Relaxed structures: amorphous SiO2/HfO2 with an oxide layer of 75% Ti and 25% Po

Each slab has the added oxide between SiO2 below and HfO2 above. Learned potentials melted, quenched and relaxed it. DFT then relaxed only its middle, for up to 12 steps.

A slab (Hf24O112Po2Si24Ti6), relaxed in r2SCAN:
168
Lattice="10.5 0 0 0 10.5 0 0 0 29" pbc="T T F"
O 4.05 3.231 5.252
O 6.595 4.036 5.324
O 1.349 4.02 5.504
O 7.47 6.649 5.515
O 6.12 1.372 5.661
O 3.249 5.728 5.735
O 5.039 7.69 5.67
Si 5.555 2.891 5.837
O 9.084 4.483 5.923
O 6.96 9.418 5.872
Si 2.902 4.169 5.984
Si 7.578 5.099 6.089
Si 6.583 7.89 6.151
O 8.576 0.774 6.343
Si 0.034 3.964 6.489
Si 3.808 7.034 6.499
Si 7.029 0.372 6.598
O 2.605 8.134 6.608
O 0.534 10.145 6.841
O 0.008 2.388 6.877
Si 9.966 0.881 7.153
O 5.448 2.96 7.443
Si 1.488 8.949 7.494
O 2.979 3.756 7.576
O 6.995 5.216 7.624
O 0.316 5.029 7.68
O 6.71 7.757 7.776
O 4.504 6.445 7.873
O 0.514 7.755 8.05
O 6.599 0.377 8.222
Si 6.077 6.374 8.342
Si 4.164 3.02 8.4
O 2.411 9.719 8.58
O 9.461 0.794 8.683
Si 0.559 6.25 8.691
O 3.743 1.508 8.808
Si 3.194 0.23 9.597
O 1.903 6.077 9.579
O 9.801 6.38 9.697
Si 6.254 10.283 9.725
O 4.676 3.737 9.781
O 6.048 6.315 9.955
Si 8.931 1.051 10.161
O 9.05 2.662 10.197
O 6.438 8.735 10.155
O 4.666 10.315 10.172
O 7.411 0.6 10.533
O 3.861 7.445 10.714
O 2.14 0.532 10.779
Si 5.502 7.585 10.843
Si 2.678 6.361 10.982
O 9.966 0.323 11.142
O 8.062 4.944 11.085
Si 9.401 5.876 11.139
Si 4.537 3.913 11.398
Si 8.938 3.613 11.459
O 3.244 4.927 11.536
O 10.321 4.567 11.646
Si 0.919 0.373 11.846
O 4.23 2.488 12.104
O 1.649 6.822 12.159
O 9.29 7.068 12.208
O 5.683 4.673 12.269
O 5.736 7.725 12.44
O 0.972 9.387 12.535
O 8.561 2.799 12.743
O 0.913 1.61 12.87
O 5.878 0.116 13.399
Po 1.741 3.439 13.4
O 3.19 0.002 13.538
Ti 1.118 7.95 13.529
Ti 4.343 1.292 13.622
Si 8.611 7.107 13.701
Si 6.141 4.981 13.812
O 7.957 8.574 13.823
Ti 6.169 8.92 13.791
O 7.559 5.882 13.875
O 2.801 7.946 14.365
O 3.082 2.511 14.515
O 6.553 3.595 14.523
O 0.063 3.658 14.635
O 4.954 5.729 14.624
O 10.014 6.987 14.625
Hf 8.496 3.043 14.694
O 2.127 5.091 15.03
O 0.796 9.239 15.194
O 8.778 1.351 15.522
Hf 2.696 9.929 15.478
O 4.521 0.743 15.557
Hf 3.421 6.471 15.601
O 5.641 8.425 15.565
O 8.758 4.448 16.201
Hf 0.346 5.012 16.199
O 8.274 8.08 16.381
O 1.361 6.784 16.643
Hf 10.246 8.26 16.585
O 2.107 0.735 16.938
Si 5 1.44 16.924
O 6.532 1.924 16.921
O 3.019 8.676 17.047
Ti 6.683 8.214 17.099
Hf 8.286 1.088 17.372
O 9.749 10.074 17.447
O 4.201 2.685 17.554
O 3.877 6.277 17.649
O 0.82 3.867 17.697
O 9.586 6.29 17.736
O 6.66 6.371 17.66
O 7.12 9.948 17.769
O 4.752 0.164 18.049
Hf 8.012 4.888 18.018
O 8.844 2.826 18.349
Ti 2.396 7.285 18.381
O 0.692 8.34 18.628
Po 2.781 0.053 18.682
O 6.332 4.52 19.216
O 5.939 8.213 19.185
Hf 0.032 3.107 19.292
O 1.324 6.019 19.345
Hf 5.167 6.309 19.264
O 0.648 1.215 19.416
Hf 4.86 3.069 19.413
Hf 10.101 9.95 19.414
Ti 10.186 6.647 19.515
O 8.461 0.54 19.692
Hf 6.444 10.192 19.68
O 6.127 1.571 19.808
O 9.19 4.905 19.803
O 3.347 7.928 19.788
O 3.374 1.568 19.929
O 3.831 4.774 19.938
O 9.012 8.217 19.939
O 4.866 3.002 21.533
O 10.116 3.003 21.527
O 4.864 6.5 21.526
O 10.113 6.502 21.521
O 4.869 10.006 21.532
O 10.117 10.006 21.525
O 2.336 3.003 21.727
O 7.585 3 21.725
O 2.333 6.503 21.715
O 7.584 6.502 21.715
O 2.339 10.005 21.726
O 7.586 10.001 21.722
Hf 3.453 1.255 22.017
Hf 8.701 1.252 22.01
Hf 3.45 4.754 22.01
Hf 8.7 4.752 22.004
Hf 3.45 8.252 22.008
Hf 8.7 8.251 22.002
Hf 0.861 3.003 23.115
Hf 6.114 3.001 23.118
Hf 0.861 6.502 23.107
Hf 6.113 6.5 23.11
Hf 0.863 10.002 23.113
Hf 6.114 9.999 23.117
O 7.258 1.249 23.536
O 2.007 1.253 23.54
O 4.816 1.255 23.496
O 10.064 1.254 23.487
O 2.005 4.755 23.534
O 4.814 4.755 23.488
O 7.258 4.753 23.532
O 10.063 4.758 23.483
O 2.007 8.249 23.532
O 7.259 8.248 23.532
O 4.816 8.251 23.482
O 10.065 8.253 23.478

A slab (Hf24O112Po2Si24Ti6), relaxed in r2SCAN:
168
Lattice="10.5 0 0 0 10.5 0 0 0 29" pbc="T T F"
O 5.556 5.339 5.269
O 2.915 6.08 5.296
O 3.831 10.454 5.309
O 4.749 7.971 5.39
O 6.627 9.704 5.413
O 1.243 9.675 5.544
O 7.293 3.114 5.822
Si 4.431 6.442 5.775
O 9.223 9.119 5.812
Si 5.069 9.499 5.849
O 1.045 4.351 5.93
O 0.517 7.113 5.928
Si 2.395 0.167 6.107
O 1.891 1.73 6.162
O 9.864 2.401 6.233
Si 1.555 5.878 6.186
Si 6.113 4.17 6.268
Si 0.204 8.68 6.32
Si 7.862 9.688 6.49
Si 0.844 2.901 6.667
O 4.822 3.277 6.74
Si 8.362 2.306 6.799
O 8.015 0.734 6.978
O 4.457 6.346 7.389
O 5.171 9.845 7.448
O 6.718 4.893 7.607
O 2.683 10.059 7.594
O 7.599 8.615 7.705
O 1.917 5.953 7.767
O 0.293 8.938 7.927
Si 4.509 2.993 8.32
O 8.348 3.036 8.27
O 0.941 3.118 8.28
Si 4.021 10.445 8.429
O 3.85 1.557 8.519
Si 3.371 5.82 8.452
Si 7.117 3.914 8.85
O 3.652 4.265 8.869
O 5.893 2.889 9.126
Si 7.371 8.922 9.285
Si 10.478 8.622 9.49
O 6.866 10.455 9.626
O 3.645 6.835 9.661
O 0.319 7.077 9.745
O 6.185 7.907 9.793
O 4.085 9.519 9.773
Si 0.674 3.203 9.869
O 8.899 8.823 9.889
O 7.335 4.625 10.279
O 10.384 4.569 10.256
Si 4.611 8.022 10.254
O 0.978 9.503 10.449
O 10.307 1.967 10.452
O 2.121 3.19 10.585
Si 0.326 5.982 10.916
Si 6.78 0.415 11.189
Ti 3.047 4.433 11.521
O 1.831 5.816 11.501
O 5.343 1.062 11.616
O 8.075 1.286 11.602
O 4.934 4.716 11.552
Si 6.534 4.779 11.713
O 4.399 7.778 11.831
Si 9.649 1.574 11.883
Si 1.357 10.034 11.939
O 2.698 0.47 12.036
O 6.921 9.516 11.975
O 9.786 6.49 12.052
O 7.106 6.207 12.298
O 0.012 0.303 12.463
Si 4.187 0.674 12.736
O 7.066 3.679 12.816
O 9.721 2.727 13.017
O 1.614 8.782 13.009
O 2.692 3.715 13.066
Si 8.524 6.529 13.052
O 4.569 9.77 13.444
Hf 3.565 7.928 13.635
Ti 6.67 8.869 13.623
O 8.277 7.947 13.781
O 4.245 1.799 13.909
Ti 8.461 3.643 13.986
O 8.804 5.409 14.204
O 3.291 6.099 14.299
Ti 3.443 4.319 14.609
O 5.427 7.894 14.781
Ti 0.799 8.779 14.904
O 6.822 10.095 14.885
O 5.206 4.015 15.055
O 2.589 8.586 15.434
Po 5.66 2.113 15.492
O 8.05 3.078 15.644
O 10.346 7.586 15.669
O 0.771 10.362 15.8
O 2.606 3.53 15.974
Ti 5.49 9.255 16.094
O 4.39 0.217 16.167
Hf 2.472 10.362 16.804
Po 8.403 6.887 17.111
O 6.881 9.34 17.342
O 4.769 2.477 17.385
O 7.109 5.069 17.382
O 4.566 8.438 17.531
O 7.136 1.622 17.613
O 9.62 5.304 17.608
O 9.666 1.762 17.729
O 1.917 5.514 17.664
Hf 8.325 3.434 17.779
O 4.389 5.379 17.829
Hf 3.143 3.715 17.881
O 9.375 8.706 17.883
O 2.09 1.413 18.005
Hf 8.456 0.072 18.09
O 1.978 8.931 18.088
Hf 3.145 7.05 18.199
O 7.073 7.108 18.861
Hf 5.946 5.286 19.082
Hf 5.747 1.801 19.165
Hf 0.54 1.93 19.186
Hf 0.547 5.32 19.173
Hf 5.854 8.861 19.181
O 7.029 3.5 19.342
O 1.72 3.6 19.332
Hf 0.386 8.561 19.279
O 4.646 0.045 19.566
O 10.089 0.015 19.6
O 9.723 3.566 19.561
O 7.246 10.465 19.611
O 4.49 3.463 19.653
O 9.771 6.936 19.706
O 1.771 7.002 19.652
O 4.592 7.104 19.697
O 0.469 1.772 21.314
O 5.719 1.772 21.312
O 0.47 5.272 21.316
O 5.72 5.273 21.314
O 0.473 8.767 21.319
O 5.721 8.77 21.315
O 3.192 1.78 21.508
O 8.441 1.771 21.506
O 3.191 5.282 21.51
O 8.443 5.275 21.51
O 3.192 8.777 21.509
O 8.444 8.771 21.509
Hf 4.307 0.028 21.796
Hf 9.558 0.022 21.797
Hf 4.307 3.53 21.796
Hf 9.557 3.523 21.797
Hf 4.31 7.029 21.798
Hf 9.561 7.023 21.802
Hf 1.722 1.778 22.898
Hf 6.97 1.771 22.897
Hf 1.722 5.278 22.902
Hf 6.972 5.272 22.899
Hf 1.724 8.776 22.903
Hf 6.973 8.771 22.899
O 0.426 0.028 23.272
O 2.868 0.029 23.321
O 5.675 0.026 23.271
O 8.117 0.022 23.321
O 0.426 3.528 23.272
O 2.868 3.53 23.322
O 5.676 3.526 23.27
O 8.117 3.52 23.32
O 0.43 7.023 23.277
O 2.874 7.03 23.329
O 5.68 7.024 23.272
O 8.122 7.024 23.327

A slab (Hf24O112Po2Si24Ti6), relaxed in r2SCAN:
168
Lattice="10.5 0 0 0 10.5 0 0 0 29" pbc="T T F"
O 7.792 6.409 5.253
O 9.318 0.576 5.367
O 4.4 3.028 5.443
O 6.5 4.325 5.406
O 5.131 6.697 5.361
O 0.735 9.336 5.391
O 9.634 3.344 5.537
O 1.735 3.892 5.628
O 7.236 1.981 5.692
O 10.344 5.91 5.744
O 2.828 7.731 5.65
Si 6.416 5.857 5.828
Si 8.843 1.992 6.027
Si 5.953 2.95 6.008
O 9.013 8.357 6.007
Si 0.259 4.372 6.147
Si 9.833 9.723 6.103
Si 9.035 6.769 6.209
Si 2.049 9.017 6.248
Si 3.193 3.701 6.356
O 2.794 10.474 6.356
Si 3.943 6.858 6.464
O 3.531 5.275 6.837
O 3.059 2.506 7.479
O 6.294 5.914 7.457
O 9.304 1.963 7.596
O 5.747 2.725 7.597
Si 2.815 0.906 7.708
O 4.352 7.884 7.7
O 1.593 8.544 7.731
O 9.842 10.011 7.703
O 0.318 4.396 7.775
O 8.743 6.346 7.781
Si 10.226 0.905 8.43
O 1.346 0.961 8.399
O 3.918 0.04 8.594
Si 7.461 5.685 8.559
O 7.516 4.09 8.876
Si 4.285 8.965 8.916
Si 6.22 3.143 9.061
O 1.477 6.338 9.167
Si 1.644 7.945 9.22
Si 0.64 4.939 9.252
O 5.75 8.899 9.569
O 6.404 1.771 9.876
O 5.223 4.122 9.871
O 7.031 6.523 9.872
O 3.092 8.351 9.873
O 9.74 1.072 9.966
O 1.487 3.834 10.116
O 0.516 8.64 10.121
O 8.357 8.705 10.069
O 9.821 5.243 10.191
Si 6.899 8.064 10.343
Si 9.671 8.643 11.015
Si 6.327 1.556 11.489
Si 5.063 4.3 11.484
O 3.511 4.805 11.498
Si 9.39 0.99 11.562
Si 2.046 4.147 11.622
Si 9.98 5.697 11.757
O 5.554 0.195 11.881
O 7.872 1.433 11.932
O 9.726 7.288 11.902
O 6.556 8.189 11.924
O 9.622 9.927 11.97
O 5.505 2.833 12.089
O 1.089 5.439 12.107
O 5.841 5.434 12.301
O 10.325 1.906 12.478
Si 5.713 9.331 12.748
O 2.169 3.037 12.755
O 9.132 4.908 12.845
Po 2.779 7.233 13.042
O 4.208 8.735 12.967
O 1.544 0.069 13.652
Ti 1.093 1.754 13.803
O 3.259 5.573 14.049
O 6.556 9.624 14.086
Hf 6.137 5.94 14.223
O 0.562 3.77 14.722
Ti 9.436 4.884 14.704
O 2.122 8.027 14.748
O 9.572 8.756 14.77
O 7.961 6.322 14.906
Ti 2.365 4.079 14.981
O 5.072 7.329 15.042
O 2.749 2.305 15.218
O 5.752 4.346 15.158
O 0.099 1.119 15.416
O 5.524 1.344 15.422
Hf 0.753 9.69 15.351
O 8.459 3.554 15.463
O 10.312 6.204 15.594
Ti 6.727 10.253 15.793
Ti 9.098 7.545 15.97
Hf 3.789 8.369 16.108
O 7.877 1.129 16.177
Hf 6.53 2.892 16.219
O 2.534 10.043 16.307
Hf 3.842 1.104 16.61
O 2.353 4.697 16.63
O 5.077 9.804 16.673
Hf 9.608 2.273 16.807
O 7.612 8.846 16.782
O 0.166 8.514 17.11
O 4.852 2.905 17.413
O 10.03 4.245 17.553
O 3.546 7.312 17.642
O 1.039 2.383 17.8
O 8.287 6.687 17.819
O 7.709 3.083 17.94
O 9.472 1.03 18.391
Hf 1.575 4.343 18.375
O 3.644 1.025 18.558
Hf 7.489 8.563 18.814
Po 9.033 5.232 18.976
O 0.474 6.035 18.982
Hf 0.642 8.362 19.048
O 3.501 4.88 19.128
O 7.064 10.437 19.073
Hf 4.176 2.715 19.319
O 1.045 10.302 19.299
Ti 0.587 1.499 19.466
Hf 7.763 1.721 19.483
Hf 4.019 6.802 19.474
O 5.848 7.739 19.665
O 9.287 8.331 19.82
O 2.123 2.889 19.92
O 6.024 2.751 20.008
O 9.515 2.795 20.039
O 2.433 7.91 19.952
O 0.647 1.511 21.622
O 4.144 1.512 21.622
O 7.645 1.513 21.623
O 0.647 6.762 21.613
O 4.147 6.763 21.613
O 7.649 6.763 21.615
O 0.647 4.038 21.811
O 4.144 4.038 21.809
O 7.646 4.039 21.811
O 0.646 9.29 21.811
O 4.152 9.291 21.81
O 7.65 9.292 21.808
Hf 2.395 2.921 22.104
Hf 5.894 2.923 22.101
Hf 9.395 2.923 22.102
Hf 2.399 8.175 22.094
Hf 5.9 8.175 22.095
Hf 9.397 8.174 22.097
Hf 0.647 0.258 23.205
Hf 4.149 0.258 23.204
Hf 7.649 0.259 23.205
Hf 0.648 5.51 23.199
Hf 4.146 5.511 23.197
Hf 7.647 5.511 23.199
O 2.395 1.551 23.579
O 5.892 1.555 23.577
O 9.399 1.553 23.577
O 2.397 4.361 23.628
O 5.895 4.365 23.623
O 9.396 4.363 23.626
O 2.396 6.803 23.566
O 5.897 6.806 23.569
O 9.4 6.804 23.571
O 2.4 9.609 23.624
O 5.902 9.612 23.626
O 9.395 9.61 23.629

A slab (Hf24O112Po2Si24Ti6), relaxed in r2SCAN:
168
Lattice="10.5 0 0 0 10.5 0 0 0 29" pbc="T T F"
O 3.676 7.601 5.198
O 3.082 10.198 5.332
O 5.307 5.463 5.414
O 2.122 2.226 5.495
O 2.661 4.949 5.489
O 0.123 4.007 5.69
O 5.762 9.239 5.705
Si 3.829 6.07 5.795
O 0.396 0.261 5.923
O 7.866 4.524 5.947
O 7.292 7.121 5.939
Si 4.127 9.036 5.877
O 8.884 2.026 6.048
O 8.358 9.813 6.002
Si 1.979 0.696 6.071
Si 1.704 3.715 6.052
Si 6.698 5.622 6.294
Si 9.169 3.607 6.372
Si 7.172 8.71 6.371
Si 9.377 0.523 6.5
O 3.804 6.419 7.378
O 4.008 9.13 7.494
O 2.336 0.606 7.666
O 1.901 3.538 7.654
O 6.119 5.39 7.846
O 9.402 3.874 7.957
O 7.287 8.563 8.005
O 9.405 0.626 8.127
O 8.967 6.445 8.241
Si 3.455 10.267 8.489
Si 4.685 5.792 8.569
Si 9.754 5.168 8.862
O 0.86 5.498 8.915
Si 8.414 7.812 8.916
O 4.608 0.813 9.012
Si 1.822 4.229 9.048
O 9.773 8.736 9.058
O 3.558 4.591 9.234
Si 9.693 10.291 9.481
O 4.532 6.921 9.698
O 3.156 9.289 9.76
O 1.166 3.03 9.852
O 0.433 0.516 10.275
O 9.332 4.988 10.418
O 7.89 7.519 10.41
O 8.382 10.38 10.434
Si 4.946 1.21 10.583
Si 4.18 8.285 10.565
O 6.501 1.652 10.71
O 9.151 2.327 10.658
Si 0.256 2.073 10.776
O 4.043 2.533 10.763
Si 3.943 4.08 10.841
O 5.721 8.839 10.769
O 5.295 4.858 11.045
Si 8.004 1.276 11.17
O 2.582 4.492 11.524
Si 6.893 8.066 11.567
O 4.386 0.312 11.773
O 3.581 8.116 12.04
O 0.808 2.479 12.234
O 6.437 6.751 12.388
Si 5.839 5.261 12.559
Po 9.115 5.4 12.587
Si 1.573 3.859 12.688
O 7.106 4.264 12.722
O 0.606 5.141 12.732
O 7.593 8.96 12.71
O 8.182 1.185 12.764
Ti 3.828 9.672 13.121
O 10.392 8.48 13.31
O 4.687 5.111 13.616
O 2.43 3.462 13.954
O 9.106 3.832 13.954
O 2.388 10.262 14.031
Hf 7.35 2.543 14.114
O 5.42 2.616 14.092
O 5.163 9.578 14.248
Po 8.597 9.577 14.317
Ti 0.607 7.493 14.588
O 9.706 6.318 14.677
Ti 4.036 3.659 14.778
O 2.322 6.798 14.772
O 7.349 0.601 15.064
Ti 9.007 4.69 15.774
O 7.553 5.904 15.911
Hf 1.974 0.023 15.959
O 7.755 3.155 15.95
O 7.42 8.562 15.957
O 0.603 8.83 15.953
O 3.775 2.419 16.11
Si 3.19 6.494 16.11
Hf 5.796 10.175 16.112
O 0.207 4.314 16.166
O 3.802 4.984 16.211
O 4.361 7.573 16.375
O 3.833 10.226 16.513
O 1.062 1.608 16.551
Si 7.62 7.159 16.903
O 6.102 1.348 17.419
O 2.181 6.84 17.439
Hf 0.325 3.068 17.724
O 9.121 7.093 17.656
O 8.877 4.34 17.838
O 9.309 9.756 17.843
O 9.11 1.905 17.912
Ti 7.408 2.783 17.918
Hf 3.956 3.186 17.884
O 5.691 9.357 17.974
O 2.003 9.655 18.024
O 2.147 4.026 18.098
O 5.827 4.004 18.055
Hf 0.233 8.475 18.091
Hf 3.835 8.54 18.078
O 6.642 6.907 18.173
O 3.671 1.563 19.041
Hf 5.784 0.386 19.328
O 0.807 1.63 19.311
Hf 5.667 5.608 19.348
Hf 2.183 5.689 19.288
Hf 9.262 5.664 19.325
O 3.958 6.905 19.291
Hf 9.136 0.479 19.351
O 0.479 6.928 19.427
Ti 2.143 0.497 19.526
O 7.272 1.889 19.544
O 0.303 4.422 19.739
O 3.942 4.452 19.808
O 7.469 4.846 19.935
O 0.369 9.687 19.875
O 3.94 9.719 19.851
O 7.452 9.845 19.877
O 2.176 0.427 21.481
O 5.676 0.43 21.475
O 9.167 0.429 21.478
O 2.178 5.679 21.485
O 5.681 5.682 21.487
O 9.169 5.68 21.489
O 2.181 3.15 21.674
O 5.677 3.153 21.679
O 9.176 3.154 21.677
O 2.179 8.4 21.677
O 5.682 8.4 21.68
O 9.178 8.4 21.677
Hf 0.429 4.267 21.966
Hf 3.929 4.266 21.968
Hf 7.427 4.27 21.971
Hf 0.428 9.515 21.962
Hf 3.931 9.514 21.961
Hf 7.429 9.516 21.961
Hf 2.178 1.677 23.064
Hf 5.677 1.676 23.064
Hf 9.175 1.679 23.063
Hf 2.18 6.93 23.069
Hf 5.681 6.929 23.074
Hf 9.178 6.93 23.073
O 0.421 0.382 23.434
O 3.931 0.38 23.434
O 7.424 0.383 23.435
O 0.43 5.633 23.441
O 3.929 5.632 23.443
O 0.429 2.823 23.486
O 3.926 2.822 23.493
O 7.427 2.825 23.493
O 7.426 5.633 23.451
O 0.429 8.076 23.491
O 3.93 8.075 23.491
O 7.431 8.078 23.495

A slab (Hf24O112Po2Si24Ti6), relaxed in r2SCAN:
168
Lattice="10.5 0 0 0 10.5 0 0 0 29" pbc="T T F"
O 2.317 4.683 5.315
O 4.77 3.497 5.508
O 10.159 4.002 5.477
O 4.715 6.122 5.585
O 7.372 3.883 5.867
Si 3.841 4.795 5.907
O 1.594 2.268 6.088
Si 1.159 3.825 6.103
O 6.919 7.622 6.119
O 6.469 1.469 6.34
Si 6.066 3.047 6.391
Si 8.874 3.632 6.428
O 2.811 0.039 6.461
O 8.157 9.908 6.461
Si 5.41 7.195 6.595
O 8.982 2.022 6.722
O 4.389 8.449 6.663
O 9.612 7.793 6.875
Si 7.846 0.887 7.018
Si 8.081 8.376 7.003
Si 2.26 1.358 7.237
Si 3.17 9.232 7.354
O 3.602 4.779 7.506
O 1.856 8.238 7.521
O 1.033 4.197 7.69
O 8.996 4.578 7.751
O 3.384 2.216 8.049
O 5.712 3.369 7.963
Si 0.318 7.854 7.996
O 5.585 6.609 8.11
O 1.217 0.791 8.34
Si 4.162 3.597 8.448
O 7.768 0.681 8.603
Si 10.361 4.846 8.604
O 7.567 8.204 8.562
O 3.718 9.927 8.73
O 0.245 6.421 8.77
O 10.392 9.069 8.972
Si 6.368 7.374 9.313
Si 0.535 10.49 9.49
O 5.317 8.385 9.906
O 3.885 3.943 9.976
Si 7.296 0.425 10.142
O 5.681 0.493 10.118
O 9.887 0.893 10.104
O 10.197 4.362 10.14
Si 4.625 9.789 10.058
O 6.721 6.498 10.627
O 1.548 10.324 10.707
O 7.845 9.543 10.82
O 7.789 1.65 11.13
Si 9.325 1.373 11.544
Si 4.131 3.458 11.498
O 3.879 9.647 11.47
O 5.714 3.533 11.69
Si 9.863 4.181 11.728
O 3.528 1.937 11.802
Po 9.561 8.751 11.848
O 10.244 2.607 12.037
O 8.289 4.202 12.028
Si 2.391 9.809 11.974
Si 6.899 6.838 12.24
O 8.5 7.113 12.345
O 1.585 8.537 12.52
O 9.489 0.211 12.642
O 3.178 4.229 12.576
O 0.3 5.009 12.739
Si 6.846 3.976 12.75
O 6.169 8.162 12.847
O 6.478 5.534 13.12
Po 2.207 2.471 13.293
O 2.287 0.199 13.353
O 6.846 2.826 13.896
O 9.935 8.654 13.919
O 6.07 0.136 14.081
Si 6.067 8.994 14.265
Ti 1.264 9.238 14.396
Ti 0.517 5.798 14.456
O 1.634 7.216 14.66
Si 6.736 1.469 14.833
O 9.368 6.173 14.938
O 3.218 2.66 15.018
O 4.714 8.503 14.995
O 0.338 0.166 15.113
O 8.218 0.981 15.233
O 7.41 8.61 15.164
Ti 9.186 9.925 15.223
O 3.67 5.585 15.421
O 1.178 4.755 15.813
Hf 3.338 7.475 15.968
O 6.94 5.773 16.149
Ti 8.239 6.985 16.148
O 2.098 9.114 16.083
O 5.954 1.861 16.2
Ti 3.081 4.104 16.152
O 9.638 8.744 16.536
O 4.453 4.133 17.46
O 9.524 6.454 17.545
O 4.588 7.403 17.642
O 1.925 7.05 17.721
Hf 0.794 9.232 17.816
O 4.812 0.099 17.877
O 7.26 0.129 17.928
O 2.013 0.413 17.944
O 10.045 0.408 17.866
O 2.054 3.635 17.86
O 9.974 3.586 17.892
O 7.223 7.394 17.942
Ti 6.095 1.685 18.028
O 6.987 3.557 18.044
Hf 6.071 5.376 17.956
Hf 0.609 5.314 18.118
Hf 0.689 1.988 18.398
Hf 5.952 8.984 18.351
O 4.613 2.084 19.273
O 9.826 8.801 19.29
Hf 3.426 0.248 19.354
Hf 8.677 0.159 19.395
Hf 8.55 3.637 19.391
Hf 3.484 3.793 19.365
Hf 8.688 7.116 19.386
Hf 3.301 7.2 19.355
O 4.583 5.546 19.524
O 2.016 8.959 19.645
O 7.288 5.45 19.728
O 9.855 5.399 19.733
O 4.537 8.899 19.748
O 7.291 1.833 19.791
O 9.806 1.94 19.836
O 2.018 5.438 19.774
O 2.103 2.018 19.892
O 7.306 8.972 19.901
O 3.179 0.192 21.489
O 8.431 0.185 21.497
O 3.177 3.694 21.494
O 8.428 3.691 21.497
O 3.173 7.201 21.492
O 8.425 7.19 21.496
O 0.654 0.193 21.684
O 5.905 0.192 21.69
O 0.652 3.694 21.685
O 5.904 3.692 21.691
O 0.649 7.195 21.685
O 5.9 7.192 21.688
Hf 1.77 1.943 21.975
Hf 7.02 1.941 21.983
Hf 1.766 5.446 21.976
Hf 7.017 5.444 21.982
Hf 1.769 8.944 21.974
Hf 7.018 8.942 21.981
Hf 4.432 0.191 23.075
Hf 9.687 0.189 23.077
Hf 4.433 3.691 23.078
Hf 9.684 3.691 23.078
Hf 4.429 7.194 23.076
Hf 9.682 7.192 23.078
O 3.141 1.945 23.446
O 3.137 5.448 23.447
O 3.14 8.948 23.447
O 0.334 1.941 23.498
O 5.581 1.941 23.504
O 8.393 1.944 23.453
O 0.331 5.443 23.501
O 5.578 5.443 23.504
O 8.391 5.444 23.451
O 0.333 8.943 23.5
O 5.58 8.94 23.503
O 8.391 8.941 23.454
